Relaxed structures: P-3m1 MgO2H2(0001) on C2/c SnNb2O6(100)

6 cells of MgO2H2(0001) on 2 of SnNb2O6(100), with [1-100] along [001]; the film is strained by +4.2% and +2.7% in the plane and −1.1% along its normal. The learned potential PET-MAD placed the film on the substrate, for up to three pairs of terminations. DFT then relaxed up to 6 Å on each side of the interface, with the rest of the substrate held and the rest of the film rigid, and the same atoms of each slab alone.

The interface (48 H, 24 Mg, 24 Nb, 120 O and 12 Sn atoms), relaxed in r2SCAN+rVV10:
228
Lattice="0 5.5504 0 -9.7528 0 0 0 0 57.6" pbc="T T F"
Sn -8.751 0.714 6.607
Sn -3.874 0.714 6.607
O -7.778 4.568 7.38
O -2.902 4.568 7.38
O -7.14 1.699 7.5
O -2.263 1.699 7.5
O -4.956 0.149 8.457
O -0.079 0.149 8.457
O -9.644 2.809 8.549
O -4.768 2.809 8.549
Nb -8.487 4.153 9.015
Nb -3.611 4.153 9.015
Nb -6.218 1.459 9.052
Nb -1.342 1.459 9.052
O -7.567 0.389 9.942
O -2.691 0.389 9.942
O -7.039 3.182 9.914
O -2.163 3.182 9.914
O -9.501 4.394 10.917
O -4.625 4.394 10.917
O -5.158 1.603 10.976
O -0.281 1.603 10.976
Nb -8.583 0.624 11.819
Nb -3.706 0.624 11.819
Nb -6.046 3.399 11.819
Nb -1.17 3.399 11.819
O -7.517 2.053 12.277
O -2.641 2.053 12.277
O -7.112 4.829 12.277
O -2.236 4.829 12.277
O -9.366 0.192 13.475
O -4.489 0.192 13.475
O -5.263 2.967 13.475
O -0.387 2.967 13.475
Sn -6.017 1.088 14.712
Sn -1.141 1.088 14.712
Sn -8.612 3.863 14.712
Sn -3.736 3.863 14.712
O -9.366 1.984 15.948
O -4.489 1.984 15.948
O -5.263 4.759 15.948
O -0.387 4.759 15.948
O -7.517 0.122 17.147
O -2.641 0.122 17.147
O -7.112 2.897 17.147
O -2.236 2.897 17.147
Nb -8.583 1.551 17.605
Nb -3.706 1.551 17.605
Nb -6.046 4.326 17.605
Nb -1.17 4.326 17.605
O -5.183 0.594 18.455
O -0.307 0.594 18.455
O -9.446 3.369 18.455
O -4.569 3.369 18.455
O -7.621 1.731 19.508
O -2.745 1.731 19.508
O -7.008 4.506 19.508
O -2.131 4.506 19.508
Nb -6.144 0.774 20.358
Nb -1.268 0.774 20.358
Nb -8.485 3.55 20.358
Nb -3.608 3.55 20.358
O -5.079 2.203 20.815
O -0.203 2.203 20.815
O -9.55 4.978 20.815
O -4.674 4.978 20.815
O -6.928 0.342 22.014
O -2.051 0.342 22.014
O -7.702 3.117 22.014
O -2.825 3.117 22.014
Sn -8.455 1.238 23.251
Sn -3.579 1.238 23.251
Sn -6.174 4.013 23.251
Sn -1.298 4.013 23.251
O -6.928 2.134 24.487
O -2.051 2.134 24.487
O -7.702 4.909 24.487
O -2.825 4.909 24.487
O -5.079 0.272 25.686
O -0.203 0.272 25.686
O -9.55 3.047 25.686
O -4.674 3.047 25.686
Nb -6.156 1.691 26.139
Nb -1.277 1.692 26.141
Nb -8.479 4.474 26.148
Nb -3.602 4.473 26.146
O -7.587 0.715 27.044
O -2.709 0.715 27.045
O -7.025 3.49 26.987
O -2.147 3.492 26.987
O -9.477 4.682 28.031
O -4.597 4.684 28.03
O -5.184 1.884 28.061
O -0.305 1.885 28.061
Nb -5.969 3.634 28.88
Nb -1.098 3.635 28.887
Nb -8.579 0.936 28.964
Nb -3.703 0.937 28.959
O -7.503 2.359 29.449
O -2.623 2.351 29.433
O -7.188 4.998 29.44
O -2.32 4.994 29.456
O -0.248 3.331 30.476
O -5.125 3.352 30.477
O -9.26 0.443 30.584
O -4.393 0.47 30.591
Sn -8.276 4.21 31.261
Sn -3.427 4.261 31.286
H -1.155 0.273 33.324
H -7.602 0.36 33.345
H -4.56 0.434 33.327
H -6.061 2.946 33.323
H -9.454 2.75 33.365
H -2.692 2.839 33.389
O -7.682 0.214 34.289
O -4.451 0.201 34.252
O -1.179 0.199 34.28
O -9.335 2.935 34.298
O -2.792 2.924 34.338
O -6.055 2.952 34.283
Mg -7.686 2.045 35.307
Mg -4.436 2.039 35.314
Mg -9.319 4.816 35.263
Mg -6.062 4.819 35.274
Mg -2.805 4.814 35.256
Mg -1.185 2.029 35.361
O -9.307 1.103 36.335
O -6.059 1.121 36.327
O -2.818 1.09 36.333
O -7.694 3.9 36.285
O -4.436 3.909 36.288
O -1.179 3.904 36.319
H -7.718 3.896 37.248
H -4.411 3.922 37.25
H -2.84 1.038 37.294
H -9.283 1.067 37.296
H -6.064 1.124 37.289
H -1.182 3.949 37.281
H -7.668 0.191 37.885
H -4.461 0.2 37.885
H -1.18 0.22 37.886
H -2.794 2.947 37.885
H -9.335 2.954 37.885
H -6.056 2.985 37.885
O -7.687 0.189 38.847
O -4.436 0.189 38.847
O -1.185 0.189 38.847
O -9.312 2.965 38.847
O -6.061 2.965 38.847
O -2.811 2.965 38.847
Mg -7.687 2.041 39.86
Mg -4.436 2.041 39.86
Mg -1.185 2.041 39.86
Mg -9.313 4.816 39.86
Mg -6.062 4.816 39.86
Mg -2.811 4.816 39.86
O -9.313 1.117 40.873
O -6.062 1.117 40.873
O -2.811 1.117 40.873
O -7.687 3.892 40.873
O -4.436 3.892 40.873
O -1.185 3.892 40.873
H -9.313 1.112 41.839
H -6.062 1.112 41.839
H -2.812 1.112 41.839
H -7.688 3.887 41.839
H -4.437 3.887 41.839
H -1.186 3.887 41.839
H -7.688 0.195 42.406
H -4.437 0.195 42.406
H -1.186 0.195 42.406
H -9.313 2.97 42.406
H -6.062 2.97 42.406
H -2.812 2.97 42.406
O -7.687 0.189 43.372
O -4.436 0.189 43.372
O -1.185 0.189 43.372
O -9.312 2.965 43.372
O -6.061 2.965 43.372
O -2.811 2.965 43.372
Mg -7.687 2.041 44.385
Mg -4.436 2.041 44.385
Mg -1.185 2.041 44.385
Mg -9.313 4.816 44.385
Mg -6.062 4.816 44.385
Mg -2.811 4.816 44.385
O -9.313 1.117 45.397
O -6.062 1.117 45.397
O -2.811 1.117 45.397
O -7.687 3.892 45.397
O -4.436 3.892 45.397
O -1.185 3.892 45.397
H -9.313 1.112 46.363
H -6.062 1.112 46.363
H -2.812 1.112 46.363
H -7.688 3.887 46.363
H -4.437 3.887 46.363
H -1.186 3.887 46.363
H -7.684 0.198 46.99
H -4.433 0.198 46.99
H -1.182 0.198 46.99
H -9.309 2.973 46.99
H -6.059 2.973 46.99
H -2.808 2.973 46.99
O -7.679 0.191 47.95
O -4.428 0.191 47.95
O -1.177 0.191 47.95
O -9.305 2.966 47.95
O -6.054 2.966 47.95
O -2.803 2.966 47.95
Mg -7.682 2.043 48.971
Mg -4.431 2.043 48.971
Mg -1.18 2.043 48.971
Mg -9.307 4.818 48.971
Mg -6.056 4.818 48.971
Mg -2.806 4.818 48.971
O -9.307 1.121 49.967
O -6.056 1.121 49.967
O -2.805 1.121 49.967
O -7.681 3.896 49.967
O -4.43 3.896 49.967
O -1.179 3.896 49.967
H -9.304 1.118 50.923
H -6.053 1.118 50.923
H -2.802 1.118 50.923
H -7.679 3.894 50.923
H -4.428 3.894 50.923
H -1.177 3.894 50.923

The strained slab of P-3m1 MgO2H2(0001) alone (48 H, 24 Mg and 48 O atoms), relaxed in r2SCAN+rVV10:
120
Lattice="0 5.5504 0 -9.7528 0 0 0 0 30.72" pbc="T T F"
H -7.682 0.193 6.561
H -4.431 0.193 6.561
H -1.18 0.193 6.56
H -9.307 2.968 6.561
H -6.057 2.968 6.561
H -2.806 2.969 6.56
O -7.683 0.187 7.518
O -4.432 0.187 7.518
O -1.181 0.187 7.518
O -9.308 2.962 7.518
O -6.057 2.962 7.518
O -2.806 2.962 7.518
Mg -7.683 2.04 8.524
Mg -4.432 2.04 8.524
Mg -1.181 2.04 8.524
Mg -9.308 4.815 8.524
Mg -6.057 4.815 8.524
Mg -2.806 4.815 8.524
O -9.308 1.117 9.541
O -6.057 1.117 9.541
O -2.806 1.117 9.541
O -7.683 3.892 9.541
O -4.432 3.892 9.541
O -1.181 3.892 9.541
H -9.31 1.111 10.504
H -6.059 1.111 10.504
H -2.808 1.111 10.504
H -7.684 3.887 10.504
H -4.434 3.886 10.504
H -1.182 3.886 10.504
H -7.685 0.196 11.122
H -4.434 0.196 11.122
H -1.183 0.196 11.122
H -9.31 2.971 11.122
H -6.06 2.971 11.122
H -2.809 2.971 11.122
O -7.684 0.191 12.085
O -4.433 0.191 12.085
O -1.182 0.191 12.085
O -9.309 2.966 12.085
O -6.058 2.966 12.085
O -2.808 2.966 12.085
Mg -7.684 2.043 13.097
Mg -4.433 2.043 13.097
Mg -1.182 2.043 13.097
Mg -9.31 4.818 13.097
Mg -6.059 4.818 13.097
Mg -2.808 4.818 13.097
O -9.31 1.119 14.11
O -6.059 1.119 14.11
O -2.808 1.119 14.11
O -7.684 3.894 14.11
O -4.433 3.894 14.11
O -1.182 3.894 14.11
H -9.31 1.114 15.076
H -6.059 1.114 15.076
H -2.808 1.114 15.076
H -7.685 3.889 15.076
H -4.434 3.889 15.076
H -1.183 3.889 15.076
H -7.685 0.197 15.643
H -4.434 0.197 15.643
H -1.183 0.197 15.643
H -9.31 2.973 15.643
H -6.059 2.973 15.643
H -2.808 2.973 15.643
O -7.684 0.191 16.609
O -4.433 0.191 16.609
O -1.182 0.191 16.609
O -9.309 2.966 16.609
O -6.058 2.966 16.609
O -2.808 2.966 16.609
Mg -7.684 2.043 17.622
Mg -4.433 2.043 17.622
Mg -1.182 2.043 17.622
Mg -9.31 4.818 17.622
Mg -6.059 4.818 17.622
Mg -2.808 4.818 17.622
O -9.31 1.119 18.634
O -6.059 1.119 18.634
O -2.808 1.119 18.634
O -7.684 3.894 18.634
O -4.433 3.894 18.634
O -1.182 3.894 18.634
H -9.31 1.114 19.6
H -6.059 1.114 19.6
H -2.808 1.114 19.6
H -7.685 3.889 19.6
H -4.434 3.889 19.6
H -1.183 3.889 19.6
H -7.681 0.2 20.227
H -4.43 0.2 20.227
H -1.179 0.2 20.227
H -9.306 2.975 20.227
H -6.056 2.975 20.227
H -2.805 2.975 20.227
O -7.676 0.193 21.187
O -4.425 0.193 21.187
O -1.174 0.193 21.187
O -9.301 2.968 21.187
O -6.051 2.968 21.187
O -2.8 2.968 21.187
Mg -7.679 2.045 22.208
Mg -4.428 2.045 22.208
Mg -1.177 2.045 22.208
Mg -9.304 4.82 22.208
Mg -6.053 4.82 22.208
Mg -2.802 4.82 22.208
O -9.304 1.123 23.204
O -6.053 1.123 23.204
O -2.802 1.123 23.204
O -7.678 3.898 23.204
O -4.427 3.898 23.204
O -1.176 3.898 23.204
H -9.301 1.12 24.16
H -6.05 1.12 24.16
H -2.799 1.12 24.16
H -7.675 3.896 24.16
H -4.425 3.896 24.16
H -1.174 3.896 24.16
